Relaxed structures from a DFT study of interstitial Ir in SiC (P63mc)

They can include metastable forms and reference structures, such as a clean host or a free molecule. Learned potentials proposed many of the starting structures, and made any amorphous part.

A periodic cell (C80IrSi80, charge +1), relaxed in HSE06:
161
Lattice="-6.1558 10.6622 0 7.6948 -2.6655 -10.0772 -12.3116 -5.3311 0" pbc="T T T"
Si -4.62 -7.994 -10.072
Si -3.083 -5.329 -10.069
Si -6.159 -0.008 -10.07
Si 6.125 0.012 -10.073
Si 4.61 2.631 -10.076
Si -7.701 2.659 -10.073
Si 3.077 5.324 -10.074
C -4.452 -2.569 -8.256
C 2.886 -0.113 -8.34
C -6.159 -5.298 -8.157
C -3.081 -5.325 -8.179
C -7.669 -2.687 -8.159
C -1.505 -2.66 -8.198
C 1.524 -2.712 -8.198
C 4.603 -2.734 -8.228
C -9.235 -0.012 -8.185
C -6.157 -0.009 -8.18
C -3.066 0.032 -8.2
C -0.045 0.003 -8.202
C -10.779 2.671 -8.183
C -7.704 2.656 -8.187
C -4.626 2.659 -8.191
C -1.55 2.678 -8.197
C 1.471 2.685 -8.234
C -6.166 5.313 -8.191
C -3.085 5.312 -8.192
C 0 5.331 -8.189
Si 4.433 -1.021 -7.654
Si 2.871 1.682 -7.657
Si 0.004 -3.58 -7.562
Si -3.005 -3.547 -7.552
Si -5.878 -3.394 -7.636
Si -1.553 -0.883 -7.561
Si 1.446 -0.945 -7.592
Si -4.579 -0.827 -7.552
Si -9.239 1.771 -7.557
Si -6.162 1.775 -7.558
Si -3.078 1.796 -7.561
Si -0.042 1.773 -7.563
Si -7.699 4.431 -7.557
Si -4.624 4.431 -7.561
Si -1.54 4.445 -7.559
Si 1.531 4.446 -7.56
Si -3.1 7.071 -7.561
Si 0.004 7.099 -7.56
Si -4.618 -6.219 -7.537
Si -7.698 -0.892 -7.539
Ir -7.554 -4.362 -6.68
C -3.025 -3.54 -5.663
C -10.77 -0.892 -5.667
C -7.692 -0.874 -5.657
C -1.538 -0.883 -5.668
C 1.499 -0.915 -5.68
C -4.581 -0.849 -5.663
C -12.31 1.781 -5.667
C -9.236 1.774 -5.667
C -6.154 1.78 -5.667
C -3.068 1.795 -5.667
C -0.001 1.782 -5.666
C -10.754 4.439 -5.654
C -7.691 4.438 -5.666
C -4.615 4.441 -5.667
C -1.534 4.448 -5.664
C -6.143 7.097 -5.669
C -3.072 7.103 -5.666
C -7.751 -6.248 -5.634
C -9.288 -3.592 -5.636
C -5.97 -3.447 -5.544
Si -6.066 -5.321 -4.966
Si -1.503 -2.657 -5.039
Si -7.641 -2.595 -4.966
Si -4.503 -2.6 -4.991
Si 2.984 -0.056 -4.973
Si -9.236 0.004 -5.04
Si -6.139 0.009 -5.042
Si -3.054 0.027 -5.039
Si -0.013 0.003 -5.039
Si -10.768 2.661 -5.04
Si -7.696 2.662 -5.047
Si -4.615 2.668 -5.046
Si -1.537 2.677 -5.038
Si 1.529 2.674 -5.035
Si -9.212 5.343 -5.039
Si -6.152 5.327 -5.045
Si -3.077 5.326 -5.04
Si 0 5.332 -5.039
Si -4.618 7.978 -5.04
Si -1.534 7.983 -5.035
C -9.229 -0.003 -3.156
C -6.154 -0.007 -3.161
C -3.061 0.007 -3.153
C -10.773 2.671 -3.158
C -7.702 2.662 -3.165
C -4.621 2.662 -3.159
C -9.23 5.338 -3.156
C -6.155 5.334 -3.16
C -3.078 5.327 -3.15
C -7.677 8.004 -3.153
C -9.249 -5.342 -3.114
C -10.774 -2.666 -3.147
C -7.692 -2.668 -3.117
C -4.575 -2.643 -3.116
C -12.307 0.003 -3.148
C 0.001 0.003 -3.147
C -13.851 2.663 -3.148
C -1.537 2.671 -3.148
C -12.309 5.333 -3.116
C -4.613 7.992 -3.148
Si -10.784 -4.438 -2.501
Si -7.701 -4.449 -2.505
Si -12.314 -1.775 -2.516
Si -9.24 -1.773 -2.509
Si -6.134 -1.775 -2.509
Si -3.049 -1.767 -2.506
Si -13.853 0.883 -2.518
Si -10.761 0.896 -2.534
Si -7.69 0.888 -2.529
Si -4.613 0.876 -2.544
Si -1.534 0.898 -2.515
Si -15.391 3.539 -2.502
Si -12.311 3.544 -2.51
Si -3.084 3.55 -2.527
Si -9.233 3.559 -2.529
Si -6.169 3.556 -2.549
Si -10.756 6.235 -2.508
Si -7.692 6.228 -2.531
Si -4.615 6.214 -2.52
Si -6.146 8.887 -2.515
C -10.748 0.903 -0.652
C -4.622 0.852 -0.666
C -6.19 3.562 -0.67
C -10.778 -4.439 -0.612
C -12.322 -1.774 -0.614
C -9.24 -1.777 -0.619
C -6.159 -1.789 -0.623
C -13.855 0.876 -0.615
C -7.689 0.887 -0.635
C -1.541 0.895 -0.614
C -15.391 3.544 -0.613
C -12.318 3.546 -0.621
C -3.112 3.532 -0.628
C -9.239 3.562 -0.638
C -13.858 6.212 -0.619
C -10.776 6.217 -0.622
C -7.704 6.229 -0.641
C -4.616 6.211 -0.619
C -9.224 8.876 -0.624
C -6.151 8.887 -0.619
Si -12.275 0.021 -0.054
Si -4.685 2.625 -0.088
Si -7.7 -2.674 0
Si -9.222 0.003 -0.009
Si -6.159 -0.015 -0.011
Si -3.082 -0.017 -0.036
Si -10.768 2.676 -0.011
Si -7.709 2.666 -0.017
Si -12.316 5.326 0
Si -9.236 5.335 -0.009
Si -6.178 5.333 -0.045
Si -10.771 7.991 -0.003
Si -7.69 7.997 -0.001

A periodic cell (C80IrSi80, net moment 1 μB), relaxed in HSE06:
161
Lattice="-6.1558 10.6622 0 7.6948 -2.6655 -10.0772 -12.3116 -5.3311 0" pbc="T T T"
Si -3.075 -5.338 -10.066
Si -6.16 0.005 -10.069
Si 0.013 0.003 -10.064
Si 6.151 -0.008 -10.069
Si -4.615 2.671 -10.075
Si -1.532 2.674 -10.067
Si 4.611 2.664 -10.073
C 4.561 -2.64 -8.257
C -6.163 -5.334 -8.181
C -3.073 -5.328 -8.182
C -7.7 -2.67 -8.186
C -4.622 -2.666 -8.189
C -1.546 -2.661 -8.196
C 1.524 -2.661 -8.197
C -9.218 -0.01 -8.209
C -6.155 0.005 -8.182
C -3.081 -0.004 -8.193
C 0.001 -0.003 -8.183
C 3.073 -0.001 -8.191
C 1.535 2.645 -8.215
C -10.789 2.682 -8.209
C -7.677 2.681 -8.213
C -4.613 2.67 -8.189
C -1.543 2.661 -8.185
C -6.154 5.338 -8.19
C -3.084 5.336 -8.189
C -0.023 5.296 -8.249
Si -0.095 7.091 -7.654
Si -4.616 -6.217 -7.566
Si -6.162 -3.557 -7.559
Si -3.079 -3.546 -7.562
Si -0.01 -3.547 -7.563
Si -7.694 -0.892 -7.568
Si -4.619 -0.89 -7.56
Si -1.541 -0.887 -7.561
Si 1.536 -0.89 -7.557
Si 4.607 -0.895 -7.566
Si -9.211 1.786 -7.589
Si -6.152 1.786 -7.557
Si -3.08 1.771 -7.562
Si 0 1.774 -7.56
Si 3.07 1.771 -7.561
Si -7.688 4.447 -7.558
Si -4.619 4.447 -7.559
Si -1.548 4.436 -7.569
Si 1.537 4.419 -7.597
Si -3.098 7.116 -7.561
Ir -10.952 1.108 -5.787
C -0.497 6.952 -5.832
C -7.7 -6.227 -5.665
C -9.229 -3.579 -5.662
C -6.163 -3.555 -5.665
C -3.071 -3.508 -5.668
C -10.759 -1.034 -5.7
C -7.657 -0.914 -5.672
C -4.618 -0.895 -5.667
C -1.538 -0.881 -5.667
C 1.533 -0.888 -5.662
C -3.087 1.746 -5.669
C -9.024 1.817 -5.675
C -6.116 1.786 -5.66
C -0.004 1.759 -5.662
C -4.634 4.441 -5.667
C -1.634 4.355 -5.67
C -7.676 4.47 -5.66
C -10.736 4.576 -5.667
C -6.188 7.121 -5.668
C -3.184 7.113 -5.662
Si -6.17 -5.318 -5.035
Si -7.695 -2.684 -5.042
Si -4.627 -2.663 -5.043
Si -1.545 -2.642 -5.041
Si -9.127 -0.069 -4.965
Si -6.138 0.007 -5.044
Si -3.084 -0.015 -5.044
Si -0.003 -0.005 -5.041
Si 3.076 -0.01 -5.04
Si -1.562 2.605 -5.038
Si 1.544 2.611 -5.025
Si -7.61 2.706 -5.007
Si -4.596 2.667 -5.043
Si -3.118 5.335 -5.043
Si -9.188 5.408 -5.039
Si -6.151 5.35 -5.043
Si -4.671 8.005 -5.036
Si -1.672 8.003 -5.019
Si -10.479 2.98 -4.861
Si -0.17 5.122 -4.915
C -9.232 -5.334 -3.15
C -7.697 -2.665 -3.152
C -4.622 -2.665 -3.156
C -6.156 0.003 -3.158
C -3.082 -0.003 -3.158
C -0.001 0 -3.151
C -4.606 2.671 -3.157
C -6.15 5.338 -3.154
C -3.084 5.332 -3.151
C -7.695 8.005 -3.153
C -10.772 -2.676 -3.137
C -12.344 -0.034 -3.082
C -9.214 -0.01 -3.114
C -13.857 2.667 -3.137
C -10.731 2.731 -3.053
C -7.67 2.681 -3.123
C -1.541 2.654 -3.148
C -12.312 5.338 -3.15
C -9.221 5.348 -3.148
C -4.625 8.002 -3.147
Si -10.771 -4.45 -2.515
Si -7.695 -4.439 -2.52
Si -12.316 -1.811 -2.481
Si -9.233 -1.792 -2.501
Si -6.158 -1.774 -2.522
Si -3.084 -1.777 -2.528
Si -13.872 0.892 -2.497
Si -10.773 0.895 -2.545
Si -7.678 0.899 -2.503
Si -4.619 0.894 -2.533
Si -1.543 0.881 -2.522
Si -15.396 3.558 -2.51
Si -12.321 3.573 -2.503
Si -9.185 3.591 -2.456
Si -6.134 3.563 -2.511
Si -3.074 3.553 -2.517
Si -10.77 6.226 -2.517
Si -7.684 6.23 -2.524
Si -4.619 6.225 -2.519
Si -6.159 8.89 -2.515
C -4.634 0.898 -0.65
C -10.769 -4.444 -0.627
C -12.313 -1.791 -0.6
C -9.235 -1.78 -0.615
C -6.159 -1.773 -0.629
C -13.859 0.892 -0.61
C -10.778 0.89 -0.639
C -7.697 0.895 -0.618
C -1.548 0.888 -0.635
C -15.39 3.559 -0.624
C -12.317 3.559 -0.615
C -9.215 3.565 -0.587
C -6.147 3.554 -0.626
C -3.075 3.554 -0.622
C -13.844 6.226 -0.631
C -10.77 6.221 -0.623
C -7.692 6.211 -0.642
C -4.617 6.219 -0.63
C -9.243 8.886 -0.642
C -6.159 8.886 -0.627
Si -7.693 -2.663 0.001
Si -12.314 -0.001 -0.002
Si -9.239 0.004 -0.006
Si -6.16 0.005 -0.004
Si -3.103 0.01 -0.039
Si -0.004 0.006 -0.012
Si -10.771 2.666 -0.003
Si -4.616 2.665 -0.003
Si -15.381 5.338 -0.01
Si -6.154 5.326 -0.013
Si -10.775 8.001 -0.003
Si -7.704 7.984 -0.032
Si -4.615 7.996 -0.009

A periodic cell (C80IrSi80, charge -1), relaxed in HSE06:
161
Lattice="-6.1558 10.6622 0 7.6948 -2.6655 -10.0772 -12.3116 -5.3311 0" pbc="T T T"
Si -3.078 -5.342 -10.065
Si 0.003 -5.331 -10.074
Si 7.683 -2.663 -10.075
Si -6.161 0.005 -10.068
Si 0.014 -0.002 -10.066
Si 3.083 -0.004 -10.075
Si 6.152 -0.008 -10.072
Si -4.614 2.669 -10.073
Si -1.53 2.667 -10.065
Si 4.613 2.665 -10.073
Si -3.077 5.333 -10.076
C -6.164 -5.329 -8.185
C -3.074 -5.33 -8.18
C -7.702 -2.667 -8.186
C -4.622 -2.667 -8.191
C -1.545 -2.665 -8.199
C 1.532 -2.666 -8.194
C 4.577 -2.65 -8.237
C -9.223 0 -8.203
C -6.158 0.004 -8.18
C -3.082 -0.01 -8.194
C 0.003 -0.011 -8.184
C 3.077 -0.006 -8.188
C 1.537 2.64 -8.212
C -10.806 2.682 -8.203
C -7.671 2.683 -8.217
C -4.61 2.668 -8.187
C -1.543 2.65 -8.186
C -6.15 5.338 -8.189
C -3.08 5.332 -8.187
C -0.022 5.276 -8.246
Si -4.622 -6.217 -7.562
Si -6.165 -3.554 -7.56
Si -3.079 -3.549 -7.562
Si -0.004 -3.548 -7.562
Si -7.705 -0.885 -7.567
Si -4.622 -0.892 -7.56
Si -1.541 -0.893 -7.562
Si 1.54 -0.895 -7.555
Si 4.614 -0.9 -7.561
Si -9.225 1.815 -7.571
Si -6.153 1.788 -7.554
Si -3.079 1.764 -7.56
Si 0.001 1.766 -7.557
Si 3.07 1.769 -7.558
Si -7.684 4.447 -7.553
Si -4.615 4.446 -7.556
Si -1.549 4.426 -7.558
Si 1.531 4.418 -7.58
Si -0.095 7.049 -7.594
Si -3.084 7.111 -7.549
Ir -10.806 1.13 -5.764
C -0.484 6.849 -5.807
C -7.695 -6.227 -5.663
C -9.235 -3.58 -5.661
C -6.173 -3.54 -5.665
C -3.069 -3.502 -5.668
C -10.83 -1.07 -5.697
C -7.673 -0.904 -5.672
C -4.628 -0.896 -5.666
C -1.543 -0.89 -5.667
C 1.538 -0.891 -5.661
C -3.088 1.729 -5.667
C -0.014 1.726 -5.661
C -6.101 1.791 -5.658
C -9.014 1.997 -5.684
C -1.648 4.309 -5.67
C -4.628 4.442 -5.664
C -7.652 4.499 -5.657
C -10.755 4.624 -5.673
C -6.175 7.131 -5.666
C -3.164 7.116 -5.654
Si -6.179 -5.301 -5.037
Si -7.705 -2.676 -5.044
Si -4.63 -2.662 -5.044
Si -1.541 -2.646 -5.04
Si -9.195 -0.16 -4.956
Si -6.151 0.015 -5.045
Si -3.09 -0.023 -5.044
Si -0.005 -0.022 -5.04
Si 3.082 -0.014 -5.04
Si -1.563 2.585 -5.038
Si 1.519 2.597 -5.029
Si -7.582 2.731 -4.998
Si -4.586 2.665 -5.043
Si -0.198 5.177 -4.985
Si -3.103 5.329 -5.048
Si -9.185 5.411 -5.044
Si -6.137 5.363 -5.041
Si -4.652 8.005 -5.035
Si -1.608 7.982 -5.034
Si -10.465 3.036 -4.873
C -7.699 -2.666 -3.152
C -4.622 -2.666 -3.155
C -6.156 0.002 -3.157
C -3.083 -0.008 -3.156
C -4.601 2.669 -3.153
C -6.143 5.339 -3.151
C -3.079 5.331 -3.151
C -7.693 8.002 -3.151
C -9.232 -5.335 -3.148
C -10.777 -2.686 -3.136
C -12.346 -0.031 -3.118
C -9.216 -0.026 -3.102
C -0.002 -0.009 -3.149
C -1.541 2.645 -3.147
C -13.851 2.667 -3.138
C -10.734 2.742 -3.055
C -7.66 2.684 -3.114
C -12.314 5.341 -3.149
C -9.219 5.349 -3.149
C -4.621 8.001 -3.144
Si -10.78 0.898 -2.571
Si -10.774 -4.455 -2.511
Si -7.695 -4.44 -2.52
Si -12.316 -1.802 -2.499
Si -9.239 -1.8 -2.495
Si -6.159 -1.776 -2.523
Si -3.083 -1.781 -2.524
Si -13.862 0.89 -2.506
Si -7.683 0.896 -2.511
Si -4.618 0.891 -2.529
Si -1.543 0.876 -2.519
Si -15.388 3.553 -2.513
Si -12.318 3.572 -2.504
Si -9.186 3.587 -2.463
Si -6.128 3.562 -2.505
Si -3.069 3.552 -2.518
Si -10.769 6.224 -2.518
Si -7.681 6.226 -2.522
Si -4.612 6.224 -2.517
Si -6.156 8.885 -2.51
C -10.773 -4.449 -0.622
C -12.312 -1.79 -0.609
C -9.236 -1.788 -0.61
C -6.157 -1.776 -0.628
C -13.857 0.892 -0.613
C -10.779 0.888 -0.649
C -7.695 0.89 -0.621
C -4.628 0.892 -0.643
C -1.549 0.886 -0.634
C -15.389 3.558 -0.624
C -12.317 3.559 -0.612
C -9.213 3.561 -0.589
C -6.141 3.551 -0.621
C -3.074 3.554 -0.623
C -13.843 6.225 -0.632
C -10.767 6.218 -0.623
C -7.69 6.206 -0.641
C -4.616 6.219 -0.627
C -9.24 8.882 -0.637
C -6.161 8.883 -0.622
Si -12.313 -0.002 -0.007
Si -9.241 0.001 -0.012
Si -6.158 0.001 -0.002
Si -3.095 0.003 -0.021
Si -16.926 2.667 0
Si -10.771 2.662 -0.008
Si -15.38 5.337 -0.008
Si -6.152 5.323 -0.007
Si -7.701 7.978 -0.021
